Relaxed structures from a DFT study of an O vacancy near the interface of amorphous HfO2 on amorphous In2O3

They can include metastable forms and reference structures, such as a clean host or a free molecule. Learned potentials proposed many of the starting structures, and made any amorphous part.

A reaction's end (HHf40In52O157, charge +1), relaxed in r2SCAN:
250
Lattice="11 0 0 0 11 0 0 0 26.2338" pbc="T T T"
O 9.52 7.142 0.216
Hf 7.709 8.16 0.186
O 5.844 9.474 0.211
Hf 5.647 5.457 0.317
O 0.005 4.604 0.414
In 1.849 5.703 0.479
O 3.95 6.436 0.477
In 9.826 0.258 0.636
O 1.045 0.835 0.574
O 7.714 0.914 0.733
O 2.704 3.697 0.989
O 2.788 9.662 1.099
In 5.709 0.347 1.375
In 0.749 2.934 1.437
In 4.33 8.285 1.368
O 3.754 1.278 1.576
O 6.533 7.165 1.598
O 8.678 9.362 1.609
O 9.886 2.023 1.904
In 10.743 8.307 1.859
In 7.894 2.885 2.043
O 1.515 7.179 2.03
O 5.595 4.587 2.096
In 2.106 0.141 2.449
O 6.082 2.002 2.64
In 4.188 3.056 2.691
O 0.955 4.705 2.975
O 0.208 10.132 3.035
O 5.603 10.114 3.148
O 8.177 4.698 3.2
O 1.322 1.935 3.31
O 4.307 7.395 3.343
In 7.505 9.209 3.279
In 6.287 6.032 3.464
In 10.12 5.347 3.649
In 2.356 6.372 3.74
O 9.983 7.447 3.689
In 10.25 1.458 3.952
O 8.224 1.994 4.07
O 3.486 4.486 4.157
O 7.083 7.638 4.474
O 2.691 10.517 4.465
In 6.336 0.925 4.574
O 4.344 1.972 4.641
In 1.577 3.553 4.692
In 4.255 8.989 4.78
O 10.392 3.426 4.948
O 7.922 10.429 4.901
In 0.8 9.556 5.011
O 2.241 7.986 5.185
In 8.136 3.723 5.314
O 6.311 5.056 5.407
In 8.878 7.56 5.574
O 10.726 0.444 5.692
O 1.308 5.525 5.652
In 4.765 3.67 5.823
O 9.208 5.541 5.768
In 3.256 0.795 6.113
O 5.129 10.599 6.059
O 6.704 2.424 6.214
O 1.904 2.503 6.462
O 10.356 8.834 6.46
O 4.588 7.842 6.604
In 9.01 10.539 6.641
In 2.634 6.717 6.924
In 10.767 4.811 6.962
O 4.08 5.125 7.246
In 5.957 6.272 7.211
O 7.58 7.857 7.197
In 0.361 1.54 7.53
O 4.272 2.252 7.488
O 1.884 10.768 7.528
O 9.878 3.078 7.806
In 5.771 9.294 7.76
In 6.128 1.434 7.943
O 7.437 10.76 8.069
O 1.398 4.798 8.349
O 10.151 0.046 8.416
In 2.988 3.546 8.501
O 1.518 7.547 8.457
In 0.383 9.263 8.509
O 7.217 5.095 8.611
O 9.846 5.835 8.773
O 4.743 10.832 8.914
In 8.176 7.154 9.114
O 5.907 7.618 9.079
O 1.595 1.996 9.359
In 2.718 0.149 9.482
In 9.087 3.923 9.564
O 9.612 8.732 9.675
O 6.521 2.213 9.847
In 0.695 6.078 9.76
In 8.664 10.764 9.954
O 4.04 4.215 10.139
In 6.064 4.316 10.156
O 1.362 9.855 10.389
O 9.393 1.864 10.69
In 5.551 0.542 10.806
O 6.742 9.85 10.847
In 0.477 2.465 11.058
O 10.727 4.448 11.135
In 5.649 7.923 11.125
O 7.928 7.27 11.221
O 3.572 0.72 11.347
O 7.921 4.244 11.348
O 3.531 7.314 11.265
O 0.575 7.04 11.572
O 5.774 5.82 11.672
In 9.711 8.252 11.789
In 2.028 8.591 11.898
O 2.215 3.723 11.955
In 3.76 5.327 11.97
O 9.017 10.298 12.041
In 7.978 2.406 12.289
O 6.502 1.03 12.586
In 3.343 2.069 12.849
H 1.778 3.865 12.846
In 7.579 5.854 12.791
O 0.876 1.558 12.925
In 10.983 5.539 13.004
O 4.642 3.636 13.13
O 5.807 8.562 13.168
In 7.168 10.13 13.224
O 0.172 9.045 13.296
O 9.396 6.813 13.449
In 10.374 10.977 13.427
O 3.129 9.077 13.581
O 9.302 1.806 13.888
O 7.221 3.58 14.096
O 3.915 6.055 14.134
O 1.162 4.127 14.168
O 3.625 1.037 14.604
O 6.627 6.078 14.629
O 0.733 6.56 14.726
Hf 4.52 8.083 14.722
O 8.777 9.429 14.682
Hf 0.121 2.54 14.776
Hf 5.354 4.359 14.842
In 2.235 10.46 14.824
O 6.911 0.436 15.155
O 0.443 0.468 15.237
Hf 10.455 8.117 15.175
Hf 2.345 5.595 15.524
Hf 7.902 2.308 15.551
O 9.692 3.744 15.569
O 3.448 3.888 15.838
O 6.168 8.501 15.827
O 1.212 8.877 15.754
O 3.856 9.786 16.091
Hf 4.913 0.651 16.194
O 5.862 2.694 16.207
O 9.206 6.626 16.266
O 3.322 7.199 16.316
O 9.156 0.965 16.509
Hf 7.118 6.913 16.487
Hf 8.082 10.202 16.51
O 0.876 2.421 16.635
O 5.642 5.432 16.764
O 10.078 9.545 16.946
Hf 9.393 4.814 17.252
O 1.667 5.09 17.343
O 8.024 3.319 17.389
Hf 2.296 8.56 17.416
Hf 0.051 0.709 17.471
O 6.24 10.787 17.479
O 3.65 1.231 17.607
Hf 2.554 3.164 17.656
O 7.859 8.458 17.734
O 1.546 10.434 17.914
Hf 6.237 4.051 18.01
O 0.635 7.538 18.093
O 7.657 5.67 18.24
O 4.378 3.511 18.522
O 10.573 4.499 18.77
Hf 9.927 8.666 18.823
O 8.462 10.48 18.792
O 10.054 1.615 19.036
O 1.483 1.711 18.96
Hf 6.568 9.729 19.125
O 3.22 9.107 19.19
O 5.846 7.881 19.328
Hf 2.935 0.207 19.385
Hf 1.172 5.875 19.354
O 3.103 6.364 19.484
O 2.115 3.95 19.613
O 9.032 7.255 19.891
O 4.978 10.786 19.905
Hf 0.221 2.975 20.129
O 6.122 4.503 20.069
Hf 7.14 6.442 20.211
O 10.496 9.967 20.222
Hf 8.92 0.657 20.437
Hf 4.087 3.703 20.513
Hf 4.023 7.704 20.479
O 7.192 1.849 20.586
O 0.477 7.478 20.602
O 3.662 1.751 20.768
O 7.195 10.279 21.044
O 0.276 4.956 21.16
O 1.925 10.792 21.194
O 9.569 2.533 21.344
O 8.43 5.167 21.264
Hf 5.625 0.82 21.55
O 5.472 6.69 21.466
Hf 0.847 9.14 21.713
Hf 7.448 3.532 21.834
Hf 9.89 6.569 21.828
O 1.083 2.514 21.975
O 3.19 4.762 21.951
O 7.793 7.62 21.983
O 2.773 8.106 21.996
O 5.363 2.892 22.142
O 9.319 0.163 22.373
O 10.009 8.566 22.61
O 4.242 10.968 22.716
Hf 2.453 1.099 22.821
Hf 8.045 9.593 22.873
Hf 1.308 4.478 23.002
O 6.448 4.829 23.168
O 0.669 6.507 23.164
Hf 10.215 1.831 23.298
Hf 6.459 6.85 23.358
O 6.776 0.366 23.499
O 8.193 2.816 23.518
Hf 4.433 4.429 23.599
O 6.148 8.879 23.593
O 0.793 0.644 23.811
O 2.982 2.857 23.797
O 1.162 9.085 23.787
O 9.241 6.309 23.865
O 4.536 6.475 23.899
O 10.746 3.708 23.996
Hf 2.621 7.351 23.963
O 2.493 5.26 24.491
Hf 5.021 10.334 24.52
Hf 10.477 7.911 24.655
O 8.579 9.034 24.772
O 3.121 0.454 24.856
O 3.528 8.937 24.884
O 9.348 1.168 25.03
Hf 7.418 1.815 25.109
In 9.41 4.824 25.357
O 6.897 6.577 25.368
O 4.986 3.89 25.476
O 5.475 1.147 25.575
O 1.292 7.416 25.573
Hf 1.783 10.096 25.563
In 3.531 2.263 25.869
O 7.805 3.679 26.203
O 10.867 9.506 26.209

A reaction's end (HHf40In52O157, charge +1), relaxed in HSE06:
250
Lattice="11 0 0 0 11 0 0 0 26.2338" pbc="T T T"
O 10.866 9.504 0.014
Hf 7.715 8.131 0.225
Hf 5.626 5.47 0.33
O 9.519 7.18 0.299
O 5.784 9.463 0.307
O 10.975 4.551 0.405
In 1.814 5.65 0.478
O 3.915 6.416 0.502
O 1.014 0.844 0.598
In 9.806 0.234 0.66
O 7.702 0.891 0.763
O 2.682 3.663 0.999
O 2.732 9.679 1.121
In 4.227 8.276 1.332
In 5.691 0.348 1.414
In 0.723 2.899 1.43
O 3.745 1.28 1.618
O 6.533 7.107 1.599
O 8.641 9.372 1.664
In 10.747 8.288 1.866
O 9.866 1.978 1.953
In 7.891 2.852 2.043
O 1.513 7.145 2.027
O 5.568 4.598 2.118
In 2.077 0.145 2.461
O 6.08 2.011 2.665
In 4.191 3.066 2.692
O 0.923 4.675 2.931
O 0.228 10.082 3.052
O 8.179 4.67 3.185
O 1.291 1.921 3.318
O 4.277 7.493 3.343
In 7.482 9.268 3.323
O 5.615 10.208 3.261
In 6.344 6.025 3.444
In 10.113 5.333 3.609
In 2.361 6.4 3.732
O 10.021 7.417 3.7
In 10.235 1.498 3.997
O 8.206 2.009 4.117
O 3.468 4.506 4.138
O 7.14 7.632 4.431
O 2.657 10.547 4.515
In 6.306 0.956 4.613
In 1.577 3.567 4.642
O 4.327 2.02 4.664
In 4.221 9.04 4.815
O 10.395 3.449 4.931
In 0.774 9.555 5.013
O 7.882 10.454 4.959
O 2.235 8.008 5.2
In 8.098 3.737 5.308
O 6.301 5.082 5.401
O 1.29 5.56 5.546
In 8.897 7.539 5.566
O 10.684 0.441 5.701
O 9.186 5.523 5.704
In 4.747 3.715 5.827
In 3.209 0.851 6.136
O 5.069 10.669 6.133
O 6.663 2.452 6.248
O 1.832 2.505 6.404
O 10.327 8.856 6.432
O 4.586 7.922 6.631
In 8.977 10.529 6.676
In 10.77 4.801 6.858
In 2.594 6.71 6.904
O 4.102 5.204 7.198
In 5.947 6.341 7.208
O 7.58 7.847 7.16
In 0.33 1.552 7.529
O 4.208 2.332 7.486
O 1.866 10.86 7.602
O 9.847 3.101 7.715
In 5.692 9.367 7.853
In 6.039 1.445 7.962
O 1.478 4.926 8.144
O 7.389 10.788 8.066
O 10.108 0.063 8.415
O 1.495 7.616 8.389
O 9.824 5.929 8.541
In 0.412 9.342 8.546
In 2.968 3.611 8.552
O 7.19 5.129 8.62
O 4.687 10.925 8.983
In 8.19 7.201 9.068
O 5.937 7.679 9.085
O 1.537 2.096 9.324
In 9.024 3.988 9.416
In 2.693 0.295 9.585
In 0.641 6.089 9.603
O 9.619 8.773 9.649
O 6.452 2.253 9.812
In 8.612 10.778 10.014
O 4.065 4.334 10.086
In 6.071 4.336 10.204
O 1.444 9.863 10.376
O 10.68 4.439 10.626
O 9.387 1.804 10.661
O 6.677 9.957 10.783
In 5.474 0.682 10.93
In 0.436 2.572 11.045
O 7.965 7.263 11.167
In 5.72 7.936 11.163
O 7.952 4.215 11.279
O 3.623 7.367 11.284
O 3.516 1.111 11.357
O 0.614 6.988 11.43
O 5.824 5.823 11.714
In 9.777 8.194 11.727
O 1.983 4.18 11.884
In 2.039 8.54 11.875
In 3.747 5.366 11.965
O 9.004 10.201 12.081
In 8.131 2.425 12.308
O 6.646 1.055 12.554
In 7.722 5.806 12.738
O 0.863 1.613 12.837
In 0.313 5.245 12.785
In 2.969 2.389 13.017
O 4.566 3.674 13.122
H 10.225 3.844 13.169
O 5.845 8.632 13.172
O 0.222 8.995 13.164
O 9.579 6.719 13.305
In 7.191 10.177 13.272
O 3.118 9.084 13.547
In 10.313 10.848 13.563
O 9.292 1.673 13.916
O 7.26 3.52 14.041
O 4.062 6.069 14.184
O 1.601 3.847 14.417
O 0.925 6.385 14.481
O 3.608 1.074 14.579
O 6.853 6.008 14.594
Hf 0.163 2.578 14.737
Hf 4.514 8.105 14.732
Hf 5.45 4.36 14.784
O 8.945 9.36 14.777
In 2.251 10.457 14.804
Hf 10.529 7.808 14.918
O 6.974 0.365 15.146
O 0.497 0.493 15.177
Hf 7.952 2.287 15.547
Hf 2.473 5.49 15.51
O 9.702 3.672 15.634
O 1.096 8.806 15.686
O 6.169 8.408 15.824
O 3.657 3.902 15.957
O 3.867 9.789 16.03
Hf 4.929 0.67 16.145
O 5.933 2.659 16.174
O 9.333 6.556 16.217
O 3.306 7.234 16.289
Hf 7.213 6.89 16.435
O 9.18 0.991 16.537
Hf 8.188 10.204 16.57
O 0.903 2.406 16.656
O 5.738 5.436 16.695
O 10.171 9.792 17.226
Hf 9.418 4.76 17.278
O 1.731 5.079 17.343
Hf 2.242 8.565 17.349
O 8.024 3.299 17.423
O 6.243 10.723 17.433
Hf 0.075 0.704 17.496
O 3.711 1.223 17.607
Hf 2.589 3.127 17.637
O 7.983 8.435 17.705
O 1.672 10.476 17.807
Hf 6.246 4.058 17.981
O 0.657 7.516 18.123
O 7.694 5.67 18.229
O 4.419 3.478 18.551
O 10.614 4.464 18.784
Hf 9.981 8.638 18.875
O 8.373 10.501 18.868
O 1.51 1.66 18.996
O 10.076 1.573 19.087
Hf 6.54 9.723 19.115
O 3.196 9.047 19.159
Hf 1.212 5.835 19.348
O 5.87 7.856 19.339
Hf 2.951 0.171 19.36
O 2.134 3.902 19.609
O 3.142 6.278 19.573
O 9.021 7.24 19.947
O 4.97 10.756 19.915
Hf 0.246 2.938 20.139
O 6.152 4.496 20.066
Hf 7.151 6.425 20.221
O 10.499 9.948 20.278
Hf 8.916 0.633 20.472
Hf 4.104 3.688 20.515
Hf 4.024 7.693 20.478
O 0.465 7.465 20.603
O 7.2 1.83 20.652
O 3.692 1.724 20.789
O 7.148 10.253 21.099
O 0.298 4.928 21.166
O 1.957 10.748 21.208
O 8.434 5.151 21.305
O 9.592 2.497 21.381
O 5.476 6.689 21.482
Hf 5.622 0.799 21.554
Hf 0.855 9.111 21.737
Hf 9.9 6.549 21.841
Hf 7.446 3.523 21.868
O 1.102 2.48 21.992
O 3.194 4.716 21.978
O 7.794 7.592 22.046
O 2.78 8.088 22.013
O 5.371 2.887 22.159
O 9.303 0.13 22.414
O 10.012 8.529 22.648
Hf 2.474 1.079 22.813
O 4.262 10.957 22.757
Hf 8.034 9.562 22.901
Hf 1.322 4.454 22.994
O 0.703 6.488 23.144
O 6.443 4.819 23.201
Hf 10.229 1.785 23.309
Hf 6.417 6.843 23.37
O 6.779 0.345 23.567
O 8.209 2.812 23.56
Hf 4.429 4.399 23.617
O 6.14 8.866 23.657
O 0.819 0.599 23.819
O 3.002 2.822 23.821
O 1.152 9.045 23.823
O 9.305 6.259 23.929
O 4.51 6.45 23.925
O 10.775 3.651 23.999
Hf 2.597 7.322 23.981
O 2.481 5.226 24.505
Hf 5.009 10.321 24.56
Hf 10.463 7.878 24.689
O 8.573 9.001 24.808
O 3.128 0.45 24.887
O 3.497 8.926 24.93
O 9.358 1.145 25.061
Hf 7.423 1.763 25.118
In 9.41 4.695 25.305
O 6.881 6.576 25.382
O 4.979 3.882 25.508
Hf 1.756 10.118 25.55
O 5.47 1.13 25.624
O 1.258 7.349 25.589
In 3.541 2.255 25.884
O 7.822 3.629 26.227

A reaction's end (HHf40In52O157, charge +1), relaxed in HSE06:
250
Lattice="11 0 0 0 11 0 0 0 26.2338" pbc="T T T"
Hf 7.7 8.173 0.203
O 5.857 9.494 0.164
Hf 5.559 5.533 0.33
O 9.511 7.179 0.253
O 0.008 4.586 0.396
In 1.825 5.712 0.511
O 3.896 6.524 0.54
O 1.038 0.842 0.58
In 9.83 0.257 0.656
O 7.715 0.899 0.751
O 2.697 3.699 0.984
O 2.796 9.667 1.105
In 5.703 0.347 1.367
In 0.747 2.928 1.429
In 4.383 8.354 1.489
O 3.759 1.296 1.587
O 6.467 7.19 1.598
O 8.635 9.362 1.648
O 9.881 2.012 1.924
In 10.716 8.304 1.872
In 7.894 2.877 2.047
O 5.588 4.588 2.081
O 1.466 7.162 2.054
In 2.098 0.14 2.444
O 6.097 1.959 2.668
In 4.206 3.058 2.69
O 0.932 4.684 2.944
O 5.457 9.924 2.974
O 0.219 10.108 3.015
O 8.17 4.7 3.178
O 1.309 1.928 3.296
In 7.423 9.242 3.288
O 4.285 7.355 3.422
In 6.26 6.038 3.46
In 10.11 5.342 3.609
In 2.334 6.382 3.745
O 10.007 7.422 3.696
In 10.247 1.517 3.97
O 8.227 2.054 4.106
O 3.479 4.474 4.135
O 7.123 7.624 4.432
O 2.659 10.536 4.473
In 6.341 1.02 4.642
In 1.589 3.555 4.649
O 4.363 2.002 4.655
In 4.193 8.993 4.812
O 10.413 3.459 4.942
O 7.818 10.481 4.889
In 0.767 9.566 4.988
O 2.215 8.011 5.193
In 8.103 3.775 5.308
O 6.288 5.08 5.398
O 1.327 5.541 5.586
In 8.884 7.546 5.554
O 10.667 0.444 5.669
O 9.201 5.537 5.736
In 4.739 3.708 5.833
O 5.09 10.615 6.042
In 3.236 0.821 6.105
O 6.695 2.476 6.259
O 1.87 2.491 6.409
O 10.316 8.863 6.423
O 4.57 7.883 6.644
In 8.959 10.535 6.625
In 10.782 4.788 6.87
In 2.616 6.721 6.906
O 4.092 5.171 7.234
In 5.953 6.317 7.201
O 7.57 7.86 7.161
In 0.336 1.541 7.5
O 4.244 2.288 7.483
O 1.868 10.825 7.543
O 9.884 3.101 7.773
In 5.725 9.339 7.79
In 6.095 1.455 7.966
O 7.404 10.771 8.075
O 1.442 4.863 8.217
O 10.117 0.051 8.383
O 1.499 7.597 8.397
In 2.984 3.581 8.521
In 0.389 9.318 8.487
O 7.209 5.138 8.615
O 9.826 5.897 8.643
O 4.71 10.888 8.944
In 8.178 7.204 9.082
O 5.965 7.678 9.101
O 1.552 2.061 9.325
In 2.696 0.244 9.496
In 9.069 3.997 9.463
In 0.66 6.091 9.619
O 9.604 8.775 9.674
O 6.507 2.228 9.848
In 8.649 10.767 9.978
O 4.078 4.232 10.111
In 6.083 4.326 10.154
O 1.41 9.871 10.348
O 9.41 1.768 10.682
In 5.451 0.659 10.856
O 10.676 4.425 10.887
O 6.631 9.924 10.893
In 0.447 2.491 11.027
O 7.985 7.274 11.236
In 5.685 7.918 11.153
O 3.491 1.001 11.324
O 7.948 4.2 11.29
O 3.613 7.338 11.275
O 0.625 7.047 11.414
O 5.831 5.808 11.698
In 9.78 8.193 11.737
In 2.058 8.571 11.808
In 3.784 5.341 11.935
O 2.067 4.154 11.967
O 8.937 10.209 12.145
In 8.031 2.36 12.207
O 6.492 1.095 12.587
In 0.463 5.335 12.747
In 7.707 5.791 12.726
O 0.951 1.73 12.917
In 3.072 2.307 12.897
O 4.596 3.647 13.133
In 7.038 10.169 13.134
O 5.81 8.544 13.212
O 0.145 8.982 13.203
O 9.664 6.456 13.357
O 3.092 9.055 13.52
In 10.123 10.76 13.737
O 9.326 1.792 13.843
O 7.25 3.524 14.03
O 4.085 6.037 14.216
O 1.162 4.086 14.428
O 1.097 6.584 14.387
O 3.583 1.042 14.546
O 6.903 5.984 14.632
Hf 0.158 2.459 14.734
Hf 4.466 8.065 14.729
In 2.218 10.425 14.734
Hf 5.421 4.366 14.787
H 9.441 4.574 14.822
Hf 10.583 7.789 14.928
O 8.977 9.281 14.899
O 7.011 0.352 15.113
O 0.495 0.433 15.18
Hf 7.851 2.239 15.474
O 9.632 3.87 15.459
Hf 2.427 5.51 15.512
O 1.054 8.843 15.751
O 3.545 3.858 15.865
O 6.071 8.349 15.874
O 3.786 9.775 16.037
Hf 4.861 0.661 16.142
O 5.881 2.636 16.16
O 9.366 6.531 16.254
O 3.27 7.214 16.3
O 9.251 1.068 16.406
Hf 7.189 6.901 16.447
O 0.857 2.436 16.628
Hf 8.198 10.244 16.615
O 5.72 5.413 16.722
O 8.034 3.306 17.324
O 1.713 5.081 17.346
O 10.144 9.879 17.336
Hf 9.37 4.813 17.375
Hf 2.291 8.614 17.354
O 6.17 10.678 17.359
Hf 0.074 0.724 17.541
O 3.664 1.236 17.58
Hf 2.563 3.142 17.646
O 7.996 8.466 17.704
O 1.645 10.485 17.886
Hf 6.244 4.035 17.989
O 0.699 7.518 18.111
O 7.7 5.657 18.241
O 4.401 3.492 18.52
O 10.606 4.498 18.808
O 8.236 10.713 18.777
Hf 10.062 8.586 18.896
O 1.502 1.708 18.977
O 10.069 1.622 19.075
Hf 6.502 9.764 19.096
O 3.247 9.079 19.157
O 5.883 7.874 19.342
Hf 2.945 0.199 19.396
Hf 1.235 5.859 19.36
O 2.134 3.932 19.607
O 3.159 6.303 19.563
O 9.018 7.237 19.923
O 4.972 10.822 19.896
O 6.131 4.521 20.042
Hf 0.245 2.967 20.166
Hf 7.135 6.454 20.253
O 10.432 9.964 20.263
Hf 8.888 0.667 20.444
Hf 4.1 3.715 20.512
Hf 4.031 7.712 20.493
O 7.184 1.874 20.636
O 0.446 7.513 20.57
O 3.669 1.76 20.78
O 7.159 10.267 21.056
O 0.309 4.959 21.161
O 1.923 10.778 21.187
O 8.439 5.154 21.28
O 9.585 2.518 21.367
O 5.467 6.708 21.494
Hf 5.63 0.828 21.572
Hf 9.89 6.561 21.847
Hf 0.838 9.145 21.752
Hf 7.445 3.541 21.875
O 1.105 2.515 21.986
O 3.193 4.743 21.966
O 7.795 7.587 22.023
O 2.753 8.107 21.992
O 5.361 2.911 22.151
O 9.287 0.157 22.389
O 9.999 8.548 22.631
O 4.236 10.976 22.718
Hf 2.469 1.107 22.825
Hf 8.027 9.588 22.871
Hf 1.319 4.476 23.011
O 0.688 6.511 23.136
O 6.442 4.845 23.176
Hf 10.215 1.802 23.307
Hf 6.434 6.864 23.395
O 6.759 0.367 23.506
O 8.2 2.811 23.541
Hf 4.428 4.427 23.614
O 6.126 8.888 23.574
O 0.802 0.619 23.78
O 2.989 2.854 23.816
O 1.141 9.069 23.81
O 9.282 6.279 23.903
O 4.525 6.472 23.942
O 10.758 3.679 23.989
Hf 2.598 7.349 23.978
O 2.488 5.26 24.494
Hf 5.011 10.331 24.535
Hf 10.459 7.908 24.684
O 8.552 9.009 24.772
O 3.12 0.469 24.871
O 3.5 8.96 24.858
O 9.357 1.137 25.039
Hf 7.433 1.792 25.129
In 9.424 4.758 25.337
O 6.88 6.579 25.393
O 4.975 3.925 25.497
O 5.475 1.163 25.586
O 1.269 7.39 25.576
Hf 1.786 10.102 25.578
In 3.542 2.275 25.879
O 7.867 3.612 26.206
O 10.862 9.514 26.224
